Relaxed surfaces of MgAl3Si5 (P-43m)

Miller indices refer to the conventional cell with roughly a = 5.7 Å. A slab's termination, or an adsorbate's site, needn't be the most stable one. Unless it was free, the lattice is the bulk crystal's, which may come from another functional.

A (211) slab (15 Al, 5 Mg and 25 Si atoms), relaxed in r2SCAN with the first 13 atoms held:
45
Lattice="8.1294 0 0 0 9.9564 0 0 0 26.0538" pbc="T T F"
Al 2.032 3.319 11.854
Al 6.097 3.319 11.854
Si 1.943 5.844 11.905
Si 6.186 5.844 11.905
Si 4.065 9.163 12.924
Mg 0 1.659 13.027
Si 0 6.638 13.027
Al 4.065 6.638 13.027
Si 0 9.018 13.027
Al 2.032 0 14.2
Al 6.097 0 14.2
Si 2.121 2.525 14.252
Si 6.008 2.525 14.252
Al 0.699 0.45 8.014
Si 3.172 5.955 7.97
Mg 7.714 8.028 7.989
Si 0.846 2.827 8.239
Al 3.221 3.51 8.216
Si 5.15 2.071 8.474
Al 5.047 7.35 8.583
Si 6.927 3.65 8.887
Si 5.646 9.737 9.274
Si 6.964 5.95 9.564
Al 1.47 6.613 9.646
Si 1.832 9.084 9.657
Mg 4.031 5.198 10.427
Si 0.068 2.428 10.537
Si 4.082 2.41 10.673
Al 7.771 9.881 10.676
Si 3.75 0.033 10.769
Si 0.142 5.814 15.279
Al 0.061 3.321 15.351
Si 4.036 3.32 15.376
Si 4.129 5.749 15.442
Mg 3.943 8.325 15.358
Al 6.285 6.929 16.027
Al 2.005 6.534 16.668
Si 6.107 9.289 16.743
Si 1.944 9.114 16.821
Mg 6.173 4.186 17.039
Si 0.023 0.461 17.059
Al 3.976 0.502 17.345
Si 4.058 2.869 17.728
Si 0.041 2.629 17.806
Al 1.989 4.136 17.767

A (211) slab (15 Al, 5 Mg and 25 Si atoms), relaxed in r2SCAN with the first 14 atoms held:
45
Lattice="8.1294 0 0 0 9.9564 0 0 0 26.1564" pbc="T T F"
Si 0 2.525 11.854
Al 0 0 11.956
Si 4.065 0 11.956
Si 4.065 2.38 11.956
Mg 4.065 4.978 11.956
Al 2.032 3.319 13.129
Al 6.097 3.319 13.129
Si 1.943 5.844 13.181
Si 6.186 5.844 13.181
Si 4.065 9.163 14.2
Mg 0 1.659 14.303
Si 0 6.638 14.303
Al 4.065 6.638 14.303
Si 0 9.018 14.303
Si 0 9.046 7.13
Al 0 6.684 7.512
Mg 4.065 4.237 7.565
Al 1.996 0.172 8.303
Al 6.134 0.172 8.303
Si 2.005 2.621 8.254
Si 6.125 2.621 8.254
Si 4.065 8.569 8.951
Si 4.065 6.202 9.302
Si 0 3.16 9.525
Al 4.065 2.389 9.589
Si 0 5.536 9.629
Mg 0 8.322 9.673
Al 2.033 6.567 10.748
Al 6.097 6.567 10.748
Si 2.237 9.108 10.716
Si 5.892 9.108 10.716
Al 2.076 9.9 15.447
Al 6.054 9.9 15.447
Si 2.125 2.541 15.57
Si 6.004 2.541 15.57
Si 4.065 3.723 16.043
Si 0 5.792 16.597
Al 0 3.233 16.741
Si 4.065 5.94 16.772
Mg 4.065 0.985 17.316
Al 1.949 7.073 17.256
Al 6.181 7.073 17.256
Si 0 0.699 17.723
Si 1.963 9.43 17.922
Si 6.167 9.43 17.922

A (100) slab (18 Al, 6 Mg and 30 Si atoms), relaxed in r2SCAN with the first 26 atoms held:
54
Lattice="8.1294 0 0 0 8.1294 0 0 0 30.1908" pbc="T T F"
Si 0 1.943 11.534
Si 4.065 2.121 11.534
Si 4.065 6.008 11.534
Si 0 6.186 11.534
Si 0 0 12.908
Al 4.065 0 12.908
Al 0 4.065 12.908
Si 4.065 4.065 12.908
Si 1.943 0 14.283
Si 6.186 0 14.283
Si 2.121 4.065 14.283
Si 6.008 4.065 14.283
Mg 4.065 0 15.783
Al 2.032 2.032 15.783
Al 6.097 2.032 15.783
Mg 0 4.065 15.783
Al 2.032 6.097 15.783
Al 6.097 6.097 15.783
Si 0 1.943 17.282
Si 4.065 2.121 17.282
Si 4.065 6.008 17.282
Si 0 6.186 17.282
Si 0 0 18.657
Al 4.065 0 18.657
Al 0 4.065 18.657
Si 4.065 4.065 18.657
Al 4.065 0.848 7.401
Al 0 3.211 7.406
Si 0 0.869 7.937
Si 4.065 3.19 7.934
Si 2.037 4.193 8.389
Si 6.092 4.193 8.389
Si 2.029 7.998 8.389
Si 6.101 7.998 8.389
Al 2.032 2.031 9.919
Al 6.097 2.031 9.919
Al 2.033 6.096 10.039
Al 6.096 6.096 10.039
Mg 0 4.072 10.116
Mg 4.065 8.122 10.116
Si 2.155 3.894 20.127
Si 5.974 3.894 20.127
Si 1.909 7.957 20.126
Si 6.22 7.957 20.126
Al 2.24 1.848 21.564
Al 5.89 1.848 21.564
Al 1.825 5.913 21.566
Al 6.304 5.913 21.566
Si 4.065 3.962 21.814
Si 0 8.025 21.814
Mg 0 3.654 22.123
Mg 4.065 7.718 22.123
Si 4.065 2.065 23.295
Si 0 6.13 23.297

A (110) slab (18 Al, 6 Mg and 30 Si atoms), relaxed in r2SCAN with the first 26 atoms held:
54
Lattice="8.1294 0 0 0 11.4967 0 0 0 26.4252" pbc="T T F"
Si 4.065 4.374 11.136
Si 4.065 10.122 11.136
Al 2.032 2.874 11.225
Al 6.097 2.874 11.225
Al 2.032 8.623 11.225
Al 6.097 8.623 11.225
Si 0 4.374 11.314
Si 0 10.122 11.314
Si 0 0 13.257
Al 4.065 0 13.257
Si 1.943 1.374 13.257
Si 6.186 1.374 13.257
Mg 4.065 2.874 13.257
Si 0 5.748 13.257
Al 4.065 5.748 13.257
Si 1.943 7.123 13.257
Si 6.186 7.123 13.257
Mg 4.065 8.623 13.257
Si 0 4.374 15.201
Si 0 10.122 15.201
Al 2.032 2.874 15.289
Al 6.097 2.874 15.289
Al 2.032 8.623 15.289
Al 6.097 8.623 15.289
Si 4.065 4.374 15.378
Si 4.065 10.122 15.378
Si 3.938 4.452 7.318
Si 3.938 10.2 7.318
Mg 6.539 3.647 7.805
Mg 6.539 9.395 7.805
Al 1.669 3.639 7.958
Al 1.669 9.387 7.958
Si 6.143 1.356 9.134
Si 1.974 1.451 9.097
Al 4.104 2.792 9.13
Si 6.143 7.104 9.134
Si 1.974 7.199 9.097
Al 4.104 8.541 9.13
Si 4.061 0.108 9.189
Si 4.061 5.857 9.189
Al 0.065 5.691 9.302
Al 0.065 11.439 9.302
Al 8.127 0.226 17.174
Al 8.127 5.975 17.174
Si 4.063 5.676 17.339
Si 4.063 11.425 17.339
Si 2.21 1.518 17.449
Si 2.21 7.266 17.449
Si 5.919 1.519 17.456
Si 4.063 3.168 17.526
Si 5.919 7.267 17.456
Si 4.063 8.917 17.526
Mg 8.126 3.131 17.773
Mg 8.126 8.88 17.773

A (111) slab (12 Al, 4 Mg and 20 Si atoms), relaxed in r2SCAN with the first 18 atoms held:
36
Lattice="8.1294 0 0 4.0647 7.0403 0 0 0 25.9358" pbc="T T F"
Mg 8.129 4.694 10.479
Si 4.065 2.347 11.2
Si 8.129 2.244 11.345
Si 6.008 5.918 11.345
Si 10.251 5.918 11.345
Si 0 0 12.138
Al 4.065 0 12.138
Al 2.032 3.52 12.138
Al 6.097 3.52 12.138
Mg 4.065 2.347 13.798
Si 0 0 14.519
Si 6.186 3.571 14.664
Si 10.073 3.571 14.664
Si 8.129 6.938 14.664
Al 2.032 1.173 15.457
Al 6.097 1.173 15.457
Al 4.065 4.694 15.457
Si 8.129 4.694 15.457
Mg 0 0 7.199
Si 8.129 4.694 7.777
Si 2.031 1.173 8.567
Si 6.098 1.173 8.567
Si 4.065 4.695 8.567
Al 8.129 2.496 8.736
Al 6.226 5.792 8.736
Al 10.033 5.792 8.736
Si 4.065 2.347 8.841
Mg 0 0 17.024
Si 4.065 2.347 17.46
Si 8.129 4.694 17.817
Si 2.095 1.209 18.166
Si 6.035 1.209 18.166
Si 4.065 4.622 18.166
Al 8.129 2.417 18.408
Al 6.158 5.832 18.408
Al 10.101 5.832 18.408
